Relaxed crystal structures

NaB4P5 (P-4m2), relaxed in r2SCAN:
{"group": "P-4m2", "cell": {"a": 6.37, "c": 13.438}, "sites": [["Na", "1d", 0, 0, 0.5], ["Na", "1c", 0.5, 0.5, 0.5], ["Na", "2g", 0.5, 0, 0.4607], ["B", "4j", 0, 0.2533, 0.0795], ["B", "4k", 0.5, 0.2535, 0.0897], ["B", "4j", 0.2337, 0, 0.2529], ["B", "4k", 0.2339, 0.5, 0.2543], ["P", "4h", 0.2539, 0.2539, 0], ["P", "2e", 0, 0, 0.1603], ["P", "2g", 0, 0.5, 0.1624], ["P", "2g", 0.5, 0, 0.1755], ["P", "2f", 0.5, 0.5, 0.1779], ["P", "8l", 0.1852, 0.2507, 0.3378]]}

KNa3B16P20 (P-4m2), relaxed in r2SCAN:
{"group": "P-4m2", "cell": {"a": 6.385, "c": 13.524}, "sites": [["Na", "1d", 0, 0, 0.5], ["K", "1c", 0.5, 0.5, 0.5], ["Na", "2g", 0.5, 0, 0.4522], ["B", "4j", 0, 0.2538, 0.0787], ["B", "4k", 0.5, 0.2539, 0.0892], ["B", "4j", 0.2332, 0, 0.2502], ["B", "4k", 0.2336, 0.5, 0.2531], ["P", "4h", 0.2543, 0.2543, 0], ["P", "2e", 0, 0, 0.1583], ["P", "2g", 0, 0.5, 0.1615], ["P", "2g", 0.5, 0, 0.174], ["P", "2f", 0.5, 0.5, 0.1772], ["P", "8l", 0.183, 0.2489, 0.3352]]}

KNa3B32P36 (P-4m2), relaxed in r2SCAN:
{"group": "P-4m2", "cell": {"a": 6.401, "c": 22.571}, "sites": [["Na", "1d", 0, 0, 0.5], ["K", "1c", 0.5, 0.5, 0.5], ["Na", "2g", 0.5, 0, 0.4718], ["B", "4j", 0, 0.2494, 0.0507], ["B", "4k", 0.5, 0.2494, 0.0498], ["B", "4j", 0.2535, 0, 0.1508], ["B", "4k", 0.2535, 0.5, 0.1506], ["B", "4j", 0, 0.2503, 0.2481], ["B", "4k", 0.5, 0.2504, 0.2543], ["B", "4j", 0.2331, 0, 0.3512], ["B", "4k", 0.2336, 0.5, 0.3518], ["P", "4h", 0.2494, 0.2494, 0], ["P", "2e", 0, 0, 0.1013], ["P", "2g", 0, 0.5, 0.1011], ["P", "2g", 0.5, 0, 0.0999], ["P", "2f", 0.5, 0.5, 0.0996], ["P", "8l", 0.2541, 0.2503, 0.2009], ["P", "2e", 0, 0, 0.2964], ["P", "2g", 0, 0.5, 0.2968], ["P", "2g", 0.5, 0, 0.3058], ["P", "2f", 0.5, 0.5, 0.3062], ["P", "8l", 0.1829, 0.2499, 0.4015]]}

NaNiP2 (C2/c), relaxed in r2SCAN:
{"group": "C2/c", "cell": {"a": 15.981, "b": 5.61, "c": 5.685, "beta": 99.08}, "sites": [["Na", "8f", 0.2338, 1.0083, 0.1396], ["Ni", "8f", 0.0907, 0.7502, 0.9091], ["P", "8f", 0.0711, 0.1219, 0.7702], ["P", "8f", 0.1128, 0.3858, 0.0553]]}

NaPdP2 (C2/c), relaxed in r2SCAN:
{"group": "C2/c", "cell": {"a": 16.177, "b": 5.903, "c": 5.952, "beta": 100.49}, "sites": [["Na", "8f", 0.2344, 0.0157, 0.1532], ["Pd", "8f", 0.0928, 0.7504, 0.9043], ["P", "8f", 0.0702, 0.1311, 0.7715], ["P", "8f", 0.1178, 0.3763, 0.0414]]}

NaPd3P6 (C2/c), relaxed in PBEsol:
{"group": "C2/c", "cell": {"a": 39.205, "b": 5.858, "c": 5.876, "beta": 98.18}, "sites": [["Na", "8f", 0.2435, 0.0161, 0.654], ["Pd", "8f", 0.0369, 0.7497, 0.8823], ["Pd", "8f", 0.1106, 0.2501, 0.6485], ["Pd", "8f", 0.1847, 0.7509, 0.4179], ["P", "8f", 0.0282, 0.1221, 0.7458], ["P", "8f", 0.0457, 0.3772, 0.0189], ["P", "8f", 0.102, 0.6227, 0.5116], ["P", "8f", 0.1193, 0.8788, 0.7845], ["P", "8f", 0.1759, 0.1305, 0.2868], ["P", "8f", 0.1952, 0.3794, 0.5548]]}

KNaPd2P4 (P-1), relaxed in r2SCAN:
{"group": "P-1", "cell": {"a": 9.106, "b": 5.91, "c": 5.983, "alpha": 90.61, "beta": 98.47, "gamma": 111.69}, "sites": [["K", "2i", 0.4636, 0.2249, 0.1724], ["Na", "2i", 0.4624, 0.2306, 0.6568], ["Pd", "2i", 0.171, 0.8419, 0.8917], ["Pd", "2i", 0.1808, 0.3501, 0.3997], ["P", "2i", 0.141, 0.2092, 0.768], ["P", "2i", 0.1242, 0.9368, 0.2628], ["P", "2i", 0.2295, 0.5062, 0.0398], ["P", "2i", 0.228, 0.7571, 0.5254]]}

Pd4PbP8 (P-1), relaxed in r2SCAN:
{"group": "P-1", "cell": {"a": 14.443, "b": 5.861, "c": 5.869, "alpha": 90.22, "beta": 85.56, "gamma": 80.51}, "sites": [["Pb", "2i", 0.5058, 0.7226, 0.8156], ["Pd", "2i", 0.1037, 0.708, 0.8265], ["Pd", "2i", 0.1032, 0.2082, 0.3261], ["Pd", "2i", 0.3118, 0.1264, 0.4728], ["Pd", "2i", 0.3054, 0.6242, 0.9762], ["P", "2i", 0.0767, 0.0935, 0.7047], ["P", "2i", 0.077, 0.8441, 0.2048], ["P", "2i", 0.1302, 0.323, 0.9467], ["P", "2i", 0.1291, 0.5715, 0.4476], ["P", "2i", 0.2831, 0.5154, 0.3589], ["P", "2i", 0.2844, 0.2531, 0.8556], ["P", "2i", 0.3368, 0.7446, 0.5958], ["P", "2i", 0.3418, 0.9846, 0.0909]]}

KNa3Pd4P8 (P-1), relaxed in r2SCAN:
{"group": "P-1", "cell": {"a": 8.2, "b": 5.907, "c": 5.984, "alpha": 90.25, "beta": 90.46, "gamma": 92.39}, "sites": [["K", "1d", 0.5, 0, 0], ["Na", "1f", 0.5, 0, 0.5], ["Na", "2i", 0.5034, 0.4917, 0.2568], ["Pd", "2i", 0.1744, 0.7575, 0.8598], ["Pd", "2i", 0.1832, 0.2601, 0.3631], ["P", "2i", 0.1378, 0.1357, 0.7373], ["P", "2i", 0.1347, 0.8799, 0.2377], ["P", "2i", 0.2248, 0.385, 0.9886], ["P", "2i", 0.2309, 0.6449, 0.4857]]}

KNa3Pd10P20 (P-1), relaxed in r2SCAN:
{"group": "P-1", "cell": {"a": 17.209, "b": 5.882, "c": 5.921, "alpha": 90.09, "beta": 88.74, "gamma": 81.26}, "sites": [["K", "1f", 0.5, 0, 0.5], ["Na", "1d", 0.5, 0, 0], ["Na", "2i", 0.5013, 0.4885, 0.7565], ["Pd", "1a", 0, 0, 0], ["Pd", "1g", 0, 0.5, 0.5], ["Pd", "2i", 0.1714, 0.4243, 0.684], ["Pd", "2i", 0.1708, 0.9244, 0.1841], ["Pd", "2i", 0.3419, 0.8476, 0.3725], ["Pd", "2i", 0.3453, 0.3476, 0.8753], ["P", "2i", 0.0218, 0.6161, 0.1253], ["P", "2i", 0.0217, 0.8647, 0.6253], ["P", "2i", 0.1503, 0.808, 0.5582], ["P", "2i", 0.1503, 0.5588, 0.0581], ["P", "2i", 0.1925, 0.0425, 0.8101], ["P", "2i", 0.193, 0.2869, 0.3085], ["P", "2i", 0.3229, 0.237, 0.2526], ["P", "2i", 0.3219, 0.9796, 0.7515], ["P", "2i", 0.3676, 0.4608, 0.4986], ["P", "2i", 0.3705, 0.7181, 0.9953]]}

NaPd3AsP5 (C2/c), relaxed in PBEsol:
{"group": "C2/c", "cell": {"a": 39.617, "b": 5.896, "c": 5.918, "beta": 97.32}, "sites": [["Na", "8f", 0.2404, -0.0145, 0.6574], ["Pd", "8f", 0.0362, 0.7498, 0.8796], ["Pd", "8f", 0.1085, 0.2496, 0.6418], ["Pd", "8f", 0.1815, 0.7592, 0.402], ["P", "8f", 0.0279, 0.1219, 0.7442], ["P", "8f", 0.0446, 0.3779, 0.0152], ["P", "8f", 0.1003, 0.6217, 0.5056], ["P", "8f", 0.1166, 0.8776, 0.7767], ["P", "8f", 0.1721, 0.125, 0.2634], ["As", "8f", 0.1958, 0.3787, 0.5377]]}

NaPd3AsP5 (C2/c), relaxed in r2SCAN:
{"group": "C2/c", "cell": {"a": 40.244, "b": 5.912, "c": 5.945, "beta": 97.09}, "sites": [["Na", "8f", 0.24, 0.9773, 0.6666], ["Pd", "8f", 0.0364, 0.7498, 0.8785], ["Pd", "8f", 0.1091, 0.2498, 0.6383], ["Pd", "8f", 0.1829, 0.7587, 0.398], ["P", "8f", 0.0274, 0.1238, 0.7441], ["P", "8f", 0.0454, 0.3761, 0.013], ["P", "8f", 0.1003, 0.6238, 0.5032], ["P", "8f", 0.1179, 0.8763, 0.7722], ["P", "8f", 0.1726, 0.1268, 0.2602], ["As", "8f", 0.1974, 0.3753, 0.5312]]}

NaPd3AsP5 (P21/c), relaxed in PBEsol:
{"group": "P2_1/c", "cell": {"a": 39.626, "b": 5.884, "c": 5.913, "beta": 96.45}, "sites": [["Na", "4e", 0.4204, 0.7104, 0.0485], ["Na", "4e", 0.4437, 0.2946, 0.6931], ["Pd", "2a", 0, 0, 0], ["Pd", "2d", 0.5, 0, 0.5], ["Pd", "4e", 0.0724, 0.5, 0.7519], ["Pd", "4e", 0.1447, -0.0001, 0.5037], ["Pd", "4e", 0.217, 0.4998, 0.2557], ["Pd", "4e", 0.2894, -0.0005, 0.0112], ["Pd", "4e", 0.3628, 0.5084, 0.7607], ["P", "4e", 0.0084, 0.6278, 0.1349], ["P", "4e", 0.064, 0.8722, 0.617], ["P", "4e", 0.0808, 0.1278, 0.8868], ["P", "4e", 0.1364, 0.3722, 0.3689], ["P", "4e", 0.1532, 0.6278, 0.6387], ["P", "4e", 0.2088, 0.8722, 0.121], ["P", "4e", 0.2256, 0.1279, 0.3906], ["P", "4e", 0.2812, 0.3716, 0.8756], ["P", "4e", 0.2975, 0.627, 0.1454], ["P", "4e", 0.3526, 0.8755, 0.6234], ["As", "4e", 0.3781, 0.1263, 0.8943], ["As", "4e", 0.4836, 0.8762, 0.8619]]}

NaPd3AsP5 (Cc), relaxed in r2SCAN:
{"group": "Cc", "cell": {"a": 40.378, "b": 5.91, "c": 5.95, "beta": 97.8}, "sites": [["Na", "4a", 0.2455, 0.9847, 0.67], ["Na", "4a", 0.763, -0.0021, 0.3622], ["Pd", "4a", 0.0358, 0.7501, 0.8958], ["Pd", "4a", 0.1085, 0.2499, 0.6646], ["Pd", "4a", 0.1864, 0.7457, 0.4198], ["Pd", "4a", 0.9632, 0.2502, 0.1333], ["Pd", "4a", 0.8906, 0.75, 0.3683], ["Pd", "4a", 0.8178, 0.2498, 0.6031], ["P", "4a", 0.0269, 0.1241, 0.7607], ["P", "4a", 0.0449, 0.3767, 0.0311], ["P", "4a", 0.0997, 0.6238, 0.5286], ["P", "4a", 0.1166, 0.8757, 0.799], ["As", "4a", 0.1741, 0.1243, 0.2819], ["As", "4a", 0.2026, 0.3737, 0.563], ["P", "4a", 0.9722, 0.8762, 0.2684], ["P", "4a", 0.9542, 0.6242, 0.998], ["P", "4a", 0.8994, 0.3758, 0.5042], ["P", "4a", 0.8817, 0.1227, 0.2338], ["P", "4a", 0.8267, 0.8663, 0.7314], ["P", "4a", 0.8067, 0.6215, 0.4677]]}
